Relaxed crystal structures

CoSe (P63/mmc), relaxed in PBEsol:
{"group": "P6_3/mmc", "cell": {"a": 3.551, "c": 5.097}, "sites": [["Co", "2a", 0, 0, 0], ["Se", "2c", "1/3", "2/3", 0.25]]}

CoSe (P4/nmm), relaxed in PBEsol:
{"group": "P4/nmm", "origin": 1, "cell": {"a": 3.555, "c": 5.405}, "sites": [["Co", "2a", 0, 0, 0], ["Se", "2c", 0, 0.5, 0.2663]]}

CoSe (I4/m), relaxed in PBEsol:
{"group": "I4/m", "cell": {"a": 8.55, "c": 3.375}, "sites": [["Co", "8h", 0.3097, 0.4214, 0], ["Se", "8h", 0.093, 0.2541, 0]]}

CrSe (P4/nmm), relaxed in PBEsol:
{"group": "P4/nmm", "origin": 1, "cell": {"a": 3.472, "c": 6.136}, "sites": [["Cr", "2a", 0, 0, 0], ["Se", "2c", 0, 0.5, 0.2706]]}
